Relaxed structures: Fm-3m Co(110) on Fm-3m Ni(110)

1 cell of Co(110) on 1 of Ni(110), with [1-10] along [1-10]; the film is strained by −0.9% and −0.9% in the plane and +1.1% along its normal. The learned potential PET-MAD placed the film on the substrate, for up to three pairs of terminations. DFT then relaxed up to 6 Å on each side of the interface, with the rest of the substrate held and the rest of the film rigid, and the same atoms of each slab alone.

The interface (Co10Ni10), relaxed in r2SCAN+rVV10:
20
Lattice="2.4529 0 0 0 3.469 0 0 0 38.4" pbc="T T F"
Ni 1.226 1.734 7.455
Ni 0 0 8.682
Ni 1.226 1.734 9.908
Ni 0 0 11.135
Ni 1.226 1.734 12.361
Ni 0 0 13.584
Ni 1.226 1.734 14.809
Ni 0 3.467 16.035
Ni 1.226 1.732 17.254
Ni 2.453 3.466 18.492
Co 1.226 1.73 19.715
Co 2.452 3.464 20.95
Co 1.226 1.728 22.195
Co 2.452 3.462 23.436
Co 1.225 1.727 24.679
Co 2.452 3.461 25.924
Co 1.225 1.727 27.176
Co 2.452 3.461 28.427
Co 1.225 1.727 29.678
Co 2.452 3.461 30.929

The strained slab of Fm-3m Co(110) alone (Co10), relaxed in r2SCAN+rVV10:
10
Lattice="2.4529 0 0 0 3.469 0 0 0 25.6" pbc="T T F"
Co 1.225 1.726 7.317
Co 2.452 3.461 8.404
Co 1.226 1.726 9.678
Co 2.452 3.461 10.917
Co 1.226 1.726 12.176
Co 2.452 3.461 13.426
Co 1.225 1.726 14.677
Co 2.452 3.461 15.928
Co 1.225 1.726 17.179
Co 2.452 3.461 18.43
